Relaxed point defects in Sc2SeS2 (Immm)

Each is one defect in a periodic cell, named by the atoms that it adds and removes. Nearby atoms may have rearranged, and its site needn't be the most stable one. Unless it was free, the lattice is the bulk crystal's, which may come from another functional.

One S vacancy (S19Sc20Se10, charge +2), loosely relaxed in r2SCAN:
49
Lattice="-3.7648 10.2249 0 -5.6473 -7.6687 -5.9292 -9.4121 -2.5562 5.9292" pbc="T T T"
Sc -9.59 2.55 -4.205
Sc -5.651 -2.575 -4.059
Sc -9.41 -2.591 -4.007
S -9.396 -5.13 -3.677
S -5.545 -5.192 -3.591
S -9.286 0.055 -3.637
S -5.776 0.088 -3.64
S -3.793 -2.448 -2.26
S -11.264 2.518 -2.296
S -11.289 -7.678 -2.216
S -7.496 -2.664 -2.244
S -11.248 -2.556 -2.231
Sc -15.065 -0.007 -1.995
Sc -11.241 -0.014 -2.001
Sc -3.831 0.097 -1.995
Sc -7.51 -5.207 -1.918
Sc -11.279 -5.113 -1.931
Sc -7.526 -0.287 -1.831
Sc -7.542 5.41 -1.798
Se -13.116 0.009 -0.061
Se -1.946 0.027 -0.062
Se -9.406 -5.168 0.013
Se -13.183 -5.094 0.005
Se -16.945 0.006 0.036
Se -9.385 0.098 -0.007
Se -5.667 0.093 0.002
Se -9.397 5.006 0.027
Se -5.653 5.071 0.021
Se -1.887 5.076 0.002
Sc -14.879 0.027 1.722
Sc -11.281 -5.114 1.908
Sc -11.236 0.013 1.945
Sc -7.527 0.017 1.978
Sc -3.814 -0.01 1.953
Sc -11.298 5.099 1.962
Sc -7.526 5.096 1.99
S -7.535 -2.554 2.22
S -11.314 -2.544 2.214
S -11.31 2.56 2.245
S -7.523 7.659 2.212
S -15.184 2.498 2.339
S -7.524 2.558 2.265
S -13.198 0.034 3.63
S -9.409 -0.002 3.712
S -13.201 5.114 3.691
S -9.416 5.115 3.716
Sc -9.419 -2.552 3.928
Sc -13.196 2.575 3.986
Sc -9.418 2.567 3.985

One Se vacancy (S20Sc20Se9, charge +2), relaxed in r2SCAN:
49
Lattice="-3.7648 10.2249 0 -5.6473 -7.6687 -5.9292 -9.4121 -2.5562 5.9292" pbc="T T T"
Sc -5.643 -2.561 -3.976
Sc -9.379 -2.508 -4.017
Sc -9.396 2.555 -3.994
S -9.507 -5.112 -3.793
S -9.411 0.014 -3.692
S -5.65 -0.018 -3.68
S -5.649 -5.112 -3.597
S -11.289 -7.684 -2.247
Sc -7.733 -5.113 -2.152
S -11.192 -2.559 -2.15
S -7.535 -2.581 -2.231
S -3.755 -2.589 -2.226
S -11.298 2.589 -2.239
S -7.509 2.579 -2.229
Sc -7.328 5.102 -2.154
Sc -11.319 -5.162 -1.924
Sc -15.067 -0.001 -1.946
Sc -11.274 0.047 -1.917
Sc -7.532 0.011 -1.936
Sc -3.755 0.005 -1.935
Se -13.17 -5.093 -0.002
Se -9.325 -5.104 -0.004
Se -16.938 -0.003 -0.007
Se -13.173 -0.022 -0.019
Se -9.405 0.035 0.003
Se -5.648 -0.038 -0.014
Se -1.881 0.02 0.011
Se -5.728 5.101 -0.005
Sc -11.312 -5.07 1.923
Sc -15.04 -0.052 1.905
Sc -11.297 -0.007 1.925
Sc -7.521 -0.013 1.926
Sc -3.78 -0.05 1.907
S -14.972 2.557 2.13
Sc -11.488 5.12 2.142
Sc -7.321 5.112 2.14
S -11.295 -2.551 2.24
S -7.544 -2.58 2.221
S -11.298 2.587 2.215
S -7.516 2.58 2.219
S -7.519 7.634 2.228
S -9.404 5.11 3.586
S -13.171 -0.007 3.68
S -9.403 0.018 3.671
S -13.258 5.11 3.787
Sc -9.427 -2.505 4.015
Sc -13.154 2.512 3.995
Sc -9.408 2.561 3.964
Se -11.294 2.539 5.919

One Sc vacancy (S20Sc19Se10, charge -3), relaxed in r2SCAN:
49
Lattice="-3.7648 10.2249 0 -5.6473 -7.6687 -5.9292 -9.4121 -2.5562 5.9292" pbc="T T T"
Sc -5.659 -2.621 -3.928
Sc -9.403 -2.477 -3.937
S -9.428 -5.087 -3.703
S -5.646 -5.099 -3.692
S -9.416 -0.008 -3.691
S -5.643 -0.023 -3.698
S -11.305 -7.657 -2.266
S -11.32 -2.552 -2.23
S -7.529 -2.559 -2.199
S -3.733 -2.57 -2.238
S -11.419 2.569 -2.139
S -7.402 2.554 -2.142
Sc -7.488 -5.172 -2.021
Sc -11.291 -5.102 -1.956
Sc -11.254 0.1 -2.004
Sc -7.562 0.065 -2.01
Sc -7.566 5.023 -2.013
Sc -15.091 0.019 -1.904
Sc -3.741 -0.003 -1.904
Se -13.177 -5.112 0.003
Se -9.42 -5.066 -0.003
Se -16.891 -0.017 -0.026
Se -13.173 -0.04 -0.002
Se -9.411 0.014 -0.002
Se -5.655 -0.041 0.001
Se -1.921 0.018 -0.03
Se -9.411 5.095 -0.007
Se -5.64 5.149 0.01
Sc -11.285 -5.109 1.947
Sc -15.14 -0.029 1.948
Sc -11.306 -0.023 1.91
Sc -7.514 -0.016 1.91
Sc -3.675 0.009 1.939
Sc -11.296 5.123 1.921
Sc -7.519 5.129 1.929
S -7.555 -2.559 2.248
S -15.049 2.56 2.216
S -11.303 2.56 2.244
S -7.54 2.558 2.232
S -7.538 7.669 2.228
S -11.273 -2.56 2.257
S -13.156 0.004 3.664
S -9.406 0.007 3.671
S -13.16 5.105 3.687
S -9.409 5.104 3.669
Sc -13.196 2.544 3.995
Sc -9.416 2.554 3.994
Sc -9.408 -2.545 4.124
Se -11.294 2.549 5.919

One Sc vacancy (S20Sc19Se10, charge -2, atomic moments summing to 0.6 μB), relaxed in r2SCAN:
49
Lattice="-3.7648 10.2249 0 -5.6473 -7.6687 -5.9292 -9.4121 -2.5562 5.9292" pbc="T T T"
Se -7.528 -2.555 -5.927
Sc -5.652 -2.616 -3.938
Sc -9.41 -2.48 -3.944
S -9.42 -5.089 -3.698
S -5.644 -5.098 -3.693
S -9.425 0 -3.692
S -5.642 -0.012 -3.701
S -11.298 -7.659 -2.271
S -11.321 -2.563 -2.222
S -3.735 -2.56 -2.228
S -7.531 -2.544 -2.209
S -11.397 2.567 -2.146
S -7.423 2.564 -2.147
Sc -11.295 -5.106 -1.959
Sc -7.477 -5.13 -2.014
Sc -11.253 0.049 -2
Sc -7.567 0.062 -2.002
Sc -7.572 5.054 -1.999
Sc -15.088 0.015 -1.921
Sc -3.746 0.006 -1.921
Se -13.174 -5.104 0.002
Se -9.406 -5.116 -0.017
Se -16.906 -0.042 -0.015
Se -13.164 0.015 -0.008
Se -9.417 0.01 -0.005
Se -5.662 -0.03 -0.009
Se -1.913 -0.026 -0.009
Se -9.41 5.112 0.006
Se -5.644 5.125 -0.004
Sc -15.143 -0.014 1.949
Sc -11.294 -0.014 1.923
Sc -7.524 -0.013 1.915
Sc -3.691 0.01 1.924
Sc -11.29 5.116 1.929
Sc -7.519 5.116 1.924
Sc -11.29 -5.112 1.953
S -11.274 -2.56 2.248
S -7.556 -2.561 2.25
S -15.054 2.563 2.228
S -11.292 2.558 2.241
S -7.545 2.555 2.231
S -7.537 7.669 2.227
S -13.158 0.006 3.666
S -9.403 0.001 3.689
S -13.162 5.101 3.682
S -9.403 5.108 3.678
Sc -13.185 2.546 3.991
Sc -9.416 2.557 4.005
Sc -9.411 -2.554 4.102

One interstitial S atom (S21Sc20Se10, charge -2), relaxed in r2SCAN:
51
Lattice="-3.7648 10.2249 0 -5.6473 -7.6687 -5.9292 -9.4121 -2.5562 5.9292" pbc="T T T"
Sc -9.677 -2.517 -4.246
Sc -5.727 -2.56 -3.979
Sc -9.462 2.609 -3.996
S -5.695 0.022 -3.716
S -9.435 0.066 -3.65
S -9.421 -5.112 -3.602
S -5.593 -5.076 -3.594
S -11.329 -2.525 -2.299
S -7.656 -2.527 -2.336
S -3.821 -2.494 -2.31
S -7.589 2.554 -2.311
S -11.337 -7.647 -2.228
S -11.316 2.596 -2.227
Sc -11.326 0.039 -1.957
Sc -7.558 0.013 -1.955
Sc -3.804 0.027 -1.966
Sc -11.335 -5.083 -1.926
Sc -7.518 -5.046 -1.945
Sc -15.1 0.003 -1.942
Sc -7.334 5.156 -1.681
Se -13.222 -5.075 0.003
Se -9.438 -5.094 0.004
Se -5.677 -0.141 -0.003
Se -16.987 0.046 -0.013
Se -13.21 0.038 -0.007
Se -9.441 0.031 -0.007
Se -1.93 0.158 -0.01
Se -5.661 3.635 -0.002
Se -1.944 5.11 -0.005
Se -9.425 5.178 0.008
S -5.708 6.525 0.004
Sc -7.344 5.15 1.695
Sc -11.327 -5.082 1.936
Sc -15.102 0.024 1.931
Sc -7.561 0.037 1.945
Sc -11.317 0.063 1.926
Sc -3.798 0.035 1.953
Sc -11.292 5.118 1.955
S -11.325 -2.517 2.212
S -7.569 -2.527 2.239
S -15.097 2.589 2.299
S -11.412 2.595 2.32
S -7.609 2.554 2.301
S -7.591 7.734 2.296
S -13.181 -0.003 3.604
S -9.364 5.141 3.615
S -13.182 5.179 3.648
S -9.45 0.034 3.686
Sc -9.46 -2.527 3.973
Sc -9.491 2.616 3.987
Sc -13.435 2.598 4.233

One interstitial S atom (S21Sc20Se10, charge -1, atomic moments summing to 0.7 μB), relaxed in r2SCAN:
51
Lattice="-3.7648 10.2249 0 -5.6473 -7.6687 -5.9292 -9.4121 -2.5562 5.9292" pbc="T T T"
Sc -9.599 -2.519 -4.165
Sc -5.718 -2.55 -3.982
Sc -9.459 2.6 -4.005
S -5.696 0.024 -3.712
S -9.437 0.055 -3.655
S -9.415 -5.106 -3.605
S -5.613 -5.077 -3.614
S -11.329 -2.527 -2.295
S -7.636 -2.525 -2.31
S -3.826 -2.499 -2.294
S -7.588 2.561 -2.315
S -11.335 -7.643 -2.224
S -11.315 2.592 -2.235
Sc -7.563 0.022 -1.953
Sc -3.801 0.032 -1.969
Sc -11.334 -5.089 -1.917
Sc -7.525 -5.058 -1.935
Sc -15.104 0.015 -1.945
Sc -11.327 0.042 -1.945
Sc -7.414 5.149 -1.765
Se -13.223 -5.08 0.006
Se -9.439 -5.09 0.007
Se -16.984 0.043 -0.016
Se -13.212 0.037 -0.012
Se -9.438 0.031 -0.004
Se -5.68 0.012 -0.004
Se -1.93 0.068 -0.01
Se -5.664 3.779 -0.001
Se -1.947 5.112 -0.002
Se -9.42 5.162 0.009
S -5.706 6.359 0.001
Sc -7.419 5.148 1.775
Sc -11.328 -5.077 1.935
Sc -15.099 0.018 1.916
Sc -11.317 0.05 1.919
Sc -11.298 5.125 1.949
Sc -7.563 0.035 1.951
Sc -3.802 0.037 1.956
S -11.325 -2.522 2.213
S -7.565 -2.524 2.228
S -15.097 2.589 2.295
S -11.401 2.594 2.306
S -7.612 2.559 2.305
S -7.593 7.73 2.281
S -13.177 0.001 3.608
S -9.377 5.142 3.629
S -9.455 0.031 3.688
S -13.179 5.171 3.653
Sc -9.453 -2.524 3.97
Sc -9.487 2.607 3.993
Sc -13.357 2.595 4.152

One interstitial S atom (S21Sc20Se10, charge -3, atomic moments summing to 0.7 μB), relaxed in r2SCAN:
51
Lattice="-3.7648 10.2249 0 -5.6473 -7.6687 -5.9292 -9.4121 -2.5562 5.9292" pbc="T T T"
Sc -9.71 -2.519 -4.293
Sc -5.739 -2.567 -3.991
Sc -9.464 2.617 -3.988
S -5.697 0.026 -3.727
S -9.434 0.071 -3.654
S -9.415 -5.115 -3.598
S -5.603 -5.077 -3.609
S -11.328 -2.522 -2.291
S -7.65 -2.526 -2.323
S -3.825 -2.49 -2.314
S -7.59 2.547 -2.309
S -11.338 -7.645 -2.224
S -11.314 2.593 -2.218
Sc -11.326 0.021 -1.966
Sc -7.556 0.004 -1.964
Sc -3.811 0.02 -1.975
Sc -11.334 -5.063 -1.921
Sc -7.505 -5.039 -1.932
Sc -15.103 -0.006 -1.95
Sc -7.305 5.157 -1.638
Se -13.219 -5.078 0
Se -9.441 -5.09 0.007
Se -5.677 -0.134 0.005
Se -16.985 0.047 -0.007
Se -13.212 0.038 -0.009
Se -9.438 0.029 -0.008
Se -1.931 0.148 -0.017
Se -5.666 3.617 -0.004
Se -1.927 5.111 -0.003
Se -9.441 5.175 0.009
S -5.704 6.531 0.001
Sc -7.311 5.148 1.645
Sc -11.326 -5.1 1.932
Sc -15.099 0.042 1.944
Sc -11.318 0.072 1.931
Sc -11.277 5.108 1.943
Sc -7.563 0.047 1.954
Sc -3.793 0.045 1.964
S -11.322 -2.518 2.213
S -7.566 -2.524 2.23
S -15.097 2.587 2.29
S -11.405 2.593 2.301
S -7.61 2.55 2.308
S -7.593 7.74 2.293
S -13.177 -0.009 3.608
S -9.374 5.144 3.634
S -13.18 5.183 3.643
S -9.453 0.031 3.692
Sc -9.453 -2.536 3.967
Sc -9.507 2.626 3.997
Sc -13.466 2.604 4.282

One interstitial Se atom (S20Sc20Se11, charge -2), relaxed in r2SCAN:
51
Lattice="-3.7648 10.2249 0 -5.6473 -7.6687 -5.9292 -9.4121 -2.5562 5.9292" pbc="T T T"
Sc -9.655 -2.529 -4.225
Sc -5.732 -2.559 -3.99
Sc -9.464 2.603 -3.993
S -5.698 0.022 -3.716
S -9.423 -5.116 -3.602
S -5.6 -5.08 -3.606
S -9.425 0.064 -3.624
S -11.327 -2.528 -2.289
S -7.648 -2.53 -2.33
S -3.83 -2.494 -2.33
S -7.588 2.551 -2.31
S -11.338 -7.648 -2.214
S -11.317 2.593 -2.224
Sc -3.807 0.025 -1.967
Sc -11.339 -5.083 -1.929
Sc -7.517 -5.05 -1.946
Sc -15.11 0.001 -1.934
Sc -11.324 0.034 -1.939
Sc -7.547 0.011 -1.942
Sc -7.355 5.143 -1.714
Se -13.223 -5.075 -0.002
Se -9.442 -5.09 0
Se -5.67 -0.141 0.002
Se -16.991 0.032 -0.007
Se -13.215 0.03 -0.005
Se -9.435 0.03 0.004
Se -1.934 0.199 -0.008
Se -5.667 3.649 -0.003
Se -1.939 5.108 -0.012
Se -9.424 5.177 0.001
Se -5.705 6.627 0.001
Sc -7.366 5.139 1.72
Sc -11.331 -5.085 1.924
Sc -15.102 0.023 1.932
Sc -11.321 0.058 1.928
Sc -11.285 5.118 1.941
Sc -7.552 0.033 1.95
Sc -3.803 0.033 1.963
S -11.326 -2.518 2.214
S -7.565 -2.526 2.236
S -7.609 2.547 2.297
S -15.097 2.586 2.28
S -11.405 2.592 2.311
S -7.599 7.733 2.32
S -13.183 -0.008 3.608
S -9.372 5.137 3.622
S -13.173 5.179 3.622
S -9.447 0.03 3.683
Sc -9.458 -2.53 3.972
Sc -9.487 2.611 3.985
Sc -13.414 2.588 4.203

One interstitial Se atom (S20Sc20Se11, charge -1, atomic moments summing to 0.7 μB), relaxed in r2SCAN:
51
Lattice="-3.7648 10.2249 0 -5.6473 -7.6687 -5.9292 -9.4121 -2.5562 5.9292" pbc="T T T"
Sc -9.578 -2.526 -4.141
Sc -5.728 -2.549 -3.996
Sc -9.462 2.594 -3.998
S -5.7 0.024 -3.713
S -9.414 -5.111 -3.609
S -5.623 -5.082 -3.632
S -9.426 0.054 -3.622
S -11.33 -2.529 -2.288
S -7.625 -2.528 -2.301
S -3.835 -2.499 -2.326
S -7.589 2.561 -2.31
S -11.338 -7.644 -2.219
S -11.312 2.59 -2.223
Sc -3.805 0.028 -1.973
Sc -11.335 -5.089 -1.92
Sc -7.522 -5.061 -1.94
Sc -15.112 0.012 -1.931
Sc -11.327 0.04 -1.926
Sc -7.55 0.021 -1.938
Sc -7.435 5.142 -1.791
Se -13.229 -5.081 -0.003
Se -9.433 -5.085 -0.003
Se -16.993 0.03 -0.011
Se -13.213 0.029 -0.001
Se -9.434 0.028 0.001
Se -5.672 0.004 0.01
Se -1.931 0.055 -0.012
Se -5.665 3.806 -0.001
Se -1.945 5.116 -0.009
Se -9.423 5.169 0.002
Se -5.701 6.478 -0.003
Sc -7.442 5.141 1.797
Sc -11.327 -5.079 1.913
Sc -15.103 0.017 1.919
Sc -11.312 0.045 1.924
Sc -11.291 5.124 1.935
Sc -7.568 0.031 1.96
Sc -3.797 0.031 1.969
S -11.325 -2.523 2.211
S -7.559 -2.524 2.228
S -15.098 2.587 2.282
S -11.392 2.589 2.287
S -7.611 2.556 2.301
S -7.603 7.73 2.31
S -13.177 -0.003 3.611
S -9.387 5.137 3.637
S -13.169 5.172 3.622
S -9.457 0.026 3.7
Sc -9.451 -2.528 3.965
Sc -9.488 2.602 3.989
Sc -13.338 2.588 4.126

One interstitial Se atom (S20Sc20Se11, charge -3, atomic moments summing to 0.7 μB), relaxed in r2SCAN:
51
Lattice="-3.7648 10.2249 0 -5.6473 -7.6687 -5.9292 -9.4121 -2.5562 5.9292" pbc="T T T"
Sc -9.68 -2.529 -4.265
Sc -5.743 -2.565 -4.006
Sc -9.465 2.613 -3.987
S -5.698 0.027 -3.722
S -9.417 -5.118 -3.596
S -5.607 -5.08 -3.616
S -9.426 0.07 -3.625
S -11.329 -2.526 -2.282
S -7.643 -2.529 -2.318
S -3.832 -2.491 -2.338
S -7.59 2.545 -2.306
S -11.34 -7.647 -2.221
S -11.313 2.588 -2.213
Sc -3.808 0.016 -1.972
Sc -11.337 -5.066 -1.919
Sc -7.506 -5.044 -1.927
Sc -15.105 -0.008 -1.935
Sc -11.329 0.017 -1.947
Sc -7.547 0.002 -1.948
Sc -7.334 5.144 -1.67
Se -13.223 -5.08 -0.005
Se -9.44 -5.087 0
Se -5.67 -0.133 0.012
Se -16.994 0.032 -0.008
Se -13.212 0.029 0.002
Se -9.435 0.025 -0.007
Se -1.931 0.192 -0.014
Se -5.665 3.645 -0.004
Se -1.925 5.108 -0.011
Se -9.44 5.176 0.005
Se -5.703 6.636 -0.001
Sc -7.342 5.135 1.677
Sc -11.327 -5.101 1.911
Sc -15.105 0.041 1.939
Sc -11.314 0.067 1.931
Sc -11.274 5.107 1.926
Sc -7.564 0.042 1.955
Sc -3.792 0.043 1.969
S -11.325 -2.52 2.21
S -7.562 -2.524 2.235
S -7.61 2.545 2.303
S -15.098 2.584 2.276
S -11.398 2.588 2.29
S -7.601 7.741 2.314
S -13.18 -0.013 3.603
S -9.38 5.139 3.637
S -13.172 5.182 3.619
S -9.451 0.026 3.695
Sc -9.458 -2.54 3.966
Sc -9.503 2.619 3.998
Sc -13.438 2.592 4.248

One interstitial Sc atom (S20Sc21Se10, charge +2, atomic moments summing to 0.7 μB), relaxed in r2SCAN:
51
Lattice="-3.7648 10.2249 0 -5.6473 -7.6687 -5.9292 -9.4121 -2.5562 5.9292" pbc="T T T"
Se -7.526 -2.66 -5.861
Sc -5.686 -2.58 -3.963
Sc -9.367 2.599 -3.956
Sc -9.374 -2.655 -3.889
S -9.501 -0.025 -3.861
S -5.656 -0.037 -3.685
S -9.409 -5.148 -3.596
S -5.656 -5.107 -3.615
S -11.298 -7.705 -2.211
S -11.282 -2.578 -2.175
S -7.519 -2.572 -2.169
S -11.272 2.522 -2.237
S -7.52 2.498 -2.24
S -3.674 -2.584 -1.993
Sc -15.071 -0.017 -1.953
Sc -3.802 0.046 -1.965
Sc -11.303 -5.146 -1.86
Sc -11.288 -0.022 -1.915
Sc -7.488 -0.029 -1.889
Sc -7.573 5.017 -1.899
Sc -7.53 -5.158 -1.833
Se -16.937 0.037 -0.005
Se -13.174 0.003 -0.029
Se -9.404 0.004 -0.027
Se -5.647 0.051 0.008
Se -1.88 0.14 0.021
Sc -5.647 7.641 0.038
Se -13.183 -5.17 0.103
Se -9.416 -5.169 0.101
Se -5.647 4.917 0.053
Se -9.416 5.021 0.079
Sc -15.057 -0.008 1.907
Sc -11.287 -0.021 1.933
Sc -11.299 -5.144 1.99
Sc -7.536 -0.025 1.968
Sc -3.793 -0.005 1.993
Sc -7.553 5.034 2.045
Sc -11.283 5.076 2.026
S -7.451 7.635 2.082
S -11.306 -2.588 2.249
S -7.517 -2.593 2.221
S -15.079 2.537 2.313
S -11.288 2.539 2.286
S -7.519 2.52 2.308
S -13.178 -0.019 3.671
S -9.422 -0.017 3.693
S -9.423 5.096 3.781
S -13.254 5.091 3.922
Sc -9.387 -2.532 3.956
Sc -13.145 2.506 4.011
Sc -9.402 2.528 4.037

S in place of one Sc atom (S21Sc19Se10, charge +1), loosely relaxed in r2SCAN:
50
Lattice="-3.7648 10.2249 0 -5.6473 -7.6687 -5.9292 -9.4121 -2.5562 5.9292" pbc="T T T"
Sc -9.421 -2.757 -4.132
Sc -5.661 -2.536 -4.05
S -9.385 -5.184 -3.691
S -5.677 -5.155 -3.655
S -5.681 0.01 -3.683
S -9.412 0.183 -3.633
S -9.416 2.413 -3.629
S -11.229 -7.689 -2.273
S -11.218 -2.579 -2.312
S -7.594 -2.533 -2.347
S -3.796 -2.526 -2.281
S -11.101 2.537 -2.273
S -7.738 2.559 -2.274
Sc -3.749 0.028 -1.954
Sc -7.578 5.227 -1.954
Sc -11.297 -5.154 -1.949
Sc -7.502 -5.033 -1.915
Sc -11.309 -0.1 -1.878
Sc -15.08 -0.014 -1.941
Sc -7.509 -0.049 -1.893
Se -5.682 5.013 -0.052
Se -9.392 -5.191 -0.023
Se -13.176 -5.104 -0.021
Se -9.405 -0.076 0.018
Se -1.903 -0.055 -0.007
Se -16.932 -0.042 -0.006
Se -13.154 0.078 -0.009
Se -5.671 0.088 -0.013
Se -9.419 5.184 0.016
Sc -3.749 -0.064 1.823
Sc -15.077 0.002 1.823
Sc -11.292 -5.115 1.92
Sc -7.533 5.097 1.937
Sc -11.284 -0.016 1.974
Sc -7.536 -0.024 1.979
Sc -11.294 5.103 1.963
S -11.291 -2.559 2.235
S -11.29 2.546 2.213
S -7.523 2.541 2.223
S -15.119 2.554 2.222
S -7.541 -2.565 2.253
S -7.496 7.645 2.261
S -13.235 0.005 3.652
S -9.41 -0.007 3.718
S -13.192 5.094 3.678
S -9.39 5.096 3.689
Sc -13.203 2.551 3.919
Sc -9.421 -2.571 4.037
Sc -9.404 2.549 3.957
Se -11.312 2.575 5.878

S in place of one Sc atom (S21Sc19Se10, charge -1), relaxed in r2SCAN:
50
Lattice="-3.7648 10.2249 0 -5.6473 -7.6687 -5.9292 -9.4121 -2.5562 5.9292" pbc="T T T"
Se -7.519 -2.611 -5.888
S -9.414 2.064 -5.464
Sc -5.665 -2.651 -3.882
Sc -9.406 -2.586 -3.881
S -5.663 -0.025 -3.714
S -9.455 -5.141 -3.633
S -5.633 -5.095 -3.607
S -9.421 -0.149 -3.584
S -11.333 -7.704 -2.212
S -11.348 -2.589 -2.167
S -3.704 -2.569 -2.17
S -11.376 2.521 -2.151
S -7.519 -2.596 -2.141
S -7.448 2.514 -2.147
Sc -7.484 -5.196 -1.955
Sc -3.797 -0.054 -1.999
Sc -15.034 -0.039 -2.006
Sc -11.282 0.046 -1.951
Sc -11.32 -5.113 -1.897
Sc -7.557 0.016 -1.942
Sc -7.561 5.005 -1.934
Se -13.205 -5.188 0.041
Se -9.43 -5.138 0.015
Se -13.265 -0.065 0.016
Se -9.42 0.008 0.007
Se -5.569 -0.035 0.017
Se -16.97 0.725 -0.007
Se -1.841 0.719 0.011
Se -9.405 5.041 0.043
Se -5.638 5.114 0.053
Sc -11.301 -5.159 1.94
Sc -11.325 -0.011 1.896
Sc -7.513 -0.007 1.893
Sc -11.296 5.068 1.913
Sc -7.516 5.075 1.967
Sc -15.118 -0.029 2.078
Sc -3.725 -0.004 2.08
S -11.328 -2.583 2.187
S -7.511 -2.583 2.183
S -7.526 7.656 2.202
S -15.034 2.532 2.3
S -11.318 2.533 2.274
S -7.544 2.539 2.262
S -9.411 -0.011 3.588
S -13.142 -0.03 3.712
S -13.161 5.094 3.67
S -9.442 5.094 3.723
Sc -9.417 -2.585 3.862
Sc -9.425 2.519 4.022
Sc -13.176 2.534 4.06

S in place of one Sc atom (S21Sc19Se10, charge -3), relaxed in r2SCAN:
50
Lattice="-3.7648 10.2249 0 -5.6473 -7.6687 -5.9292 -9.4121 -2.5562 5.9292" pbc="T T T"
Sc -5.636 -2.628 -3.897
Sc -9.379 -2.51 -3.886
S -9.435 -5.089 -3.592
S -5.604 -5.095 -3.609
S -9.353 -0.046 -3.65
S -5.566 -0.035 -3.632
S -11.232 -7.677 -2.261
S -3.726 -2.602 -2.258
S -11.296 -2.563 -2.177
S -7.495 -2.57 -2.155
S -11.33 2.55 -2.186
S -7.369 2.539 -2.104
Sc -7.455 -5.176 -1.955
Sc -7.5 0.05 -1.983
Sc -11.217 0.073 -1.979
Sc -7.521 5.017 -1.961
Sc -11.28 -5.123 -1.892
Sc -15.088 0.006 -1.86
Sc -3.62 -0.007 -1.79
S -1.95 -1.028 -0.06
Se -13.16 -5.124 0.037
Se -9.387 -5.09 0.034
Se -16.911 -0.034 0.023
Se -13.14 -0.043 0.013
Se -9.365 -0.005 0.017
Se -5.582 -0.048 0.036
Se -1.906 1.176 -0.017
Se -1.86 4.98 0.014
Se -9.376 5.089 0.043
Se -5.603 5.166 0.044
Sc -11.267 -0.02 1.908
Sc -7.45 -0.028 1.929
Sc -3.581 -0.014 1.919
Sc -11.259 -5.127 1.971
Sc -15.132 -0.047 1.966
Sc -11.256 5.115 1.957
Sc -7.49 5.117 1.979
S -15.034 2.551 2.237
S -11.224 -2.566 2.324
S -7.561 -2.569 2.315
S -11.26 2.55 2.254
S -7.492 2.551 2.256
S -7.543 7.635 2.301
S -13.168 0.023 3.597
S -9.328 0.014 3.635
S -13.104 5.07 3.691
S -9.387 5.084 3.72
Sc -13.166 2.527 3.999
Sc -9.377 2.532 4.005
Sc -9.435 -2.567 4.215

S in place of one Sc atom (S21Sc19Se10, charge -2, atomic moments summing to 0.7 μB), relaxed in r2SCAN:
50
Lattice="-3.7648 10.2249 0 -5.6473 -7.6687 -5.9292 -9.4121 -2.5562 5.9292" pbc="T T T"
Se -7.506 -2.695 -5.905
Sc -5.646 -2.622 -3.931
Sc -9.4 -2.51 -3.892
S -9.378 -0.037 -3.667
S -5.614 -0.045 -3.704
S -9.446 -5.091 -3.601
S -5.625 -5.112 -3.63
S -11.248 -7.675 -2.259
S -11.304 -2.56 -2.173
S -7.493 -2.573 -2.179
S -3.734 -2.618 -2.233
S -11.35 2.553 -2.175
S -7.366 2.523 -2.119
Sc -7.539 0.036 -1.992
Sc -11.231 0.069 -1.979
Sc -7.5 -5.182 -1.927
Sc -11.293 -5.113 -1.895
Sc -15.073 0.006 -1.869
Sc -3.774 -0.048 -1.95
Sc -7.511 4.965 -1.938
S -2.013 -0.851 -0.067
Se -13.161 -5.143 0.038
Se -9.401 -5.083 0.043
Se -16.884 -0.055 0.028
Se -13.137 -0.04 0.032
Se -9.366 -0.019 0.004
Se -5.575 -0.004 0.009
Se -9.383 5.083 0.036
Se -5.609 5.153 0.031
Se -1.547 1.266 0.201
Sc -11.251 -0.03 1.91
Sc -7.448 -0.024 1.911
Sc -11.256 -5.136 1.975
Sc -15.104 -0.037 1.97
Sc -3.626 -0.003 1.954
Sc -11.262 5.106 1.962
Sc -7.491 5.117 1.976
S -11.237 -2.577 2.337
S -7.543 -2.571 2.302
S -15.022 2.532 2.262
S -11.275 2.539 2.259
S -7.498 2.553 2.252
S -7.539 7.645 2.281
S -9.314 0.013 3.614
S -13.11 -0.04 3.687
S -13.116 5.07 3.708
S -9.387 5.083 3.711
Sc -13.155 2.525 4.02
Sc -9.38 2.535 3.994
Sc -9.378 -2.561 4.189

Se in place of one Sc atom (S20Sc19Se11, charge +1), loosely relaxed in r2SCAN:
50
Lattice="-3.7648 10.2249 0 -5.6473 -7.6687 -5.9292 -9.4121 -2.5562 5.9292" pbc="T T T"
Sc -5.645 -2.503 -4.061
Sc -9.407 -2.61 -4.049
Se -9.418 2.572 -3.906
S -5.666 -5.174 -3.658
S -9.397 -5.127 -3.684
S -5.659 0.013 -3.7
S -9.406 0.04 -3.649
S -11.259 -7.675 -2.256
S -11.259 -2.568 -2.261
S -7.516 -2.563 -2.31
S -3.798 -2.548 -2.271
S -11.188 2.551 -2.274
S -7.635 2.556 -2.281
Sc -11.296 -5.122 -1.954
Sc -15.042 0.001 -1.961
Sc -3.782 0.017 -1.962
Sc -7.539 -5.078 -1.899
Sc -11.291 -0.056 -1.915
Sc -7.533 -0.039 -1.918
Sc -7.537 5.169 -1.911
Se -9.408 -5.155 -0.007
Se -13.172 -5.128 -0.014
Se -9.406 -0.056 0.013
Se -1.865 -0.056 0.02
Se -16.966 0.008 0.018
Se -13.165 0.053 -0.006
Se -5.652 0.093 -0.01
Se -9.415 5.146 0.022
Se -5.661 5.059 -0.017
Sc -11.295 -5.12 1.935
Sc -15.056 0.017 1.885
Sc -3.763 -0.011 1.894
Sc -7.53 5.102 1.949
Sc -11.284 -0.007 1.958
Sc -7.536 -0.007 1.959
Sc -11.293 5.105 1.96
S -11.309 -2.559 2.24
S -15.094 2.559 2.239
S -11.298 2.551 2.228
S -7.529 2.551 2.224
S -7.517 7.664 2.244
S -7.528 -2.558 2.25
S -13.205 0.002 3.678
S -9.411 -0.005 3.705
S -13.185 5.108 3.691
S -9.4 5.11 3.7
Sc -9.421 -2.561 3.979
Sc -13.191 2.562 3.955
Sc -9.405 2.556 3.964
Se -11.299 2.557 5.896
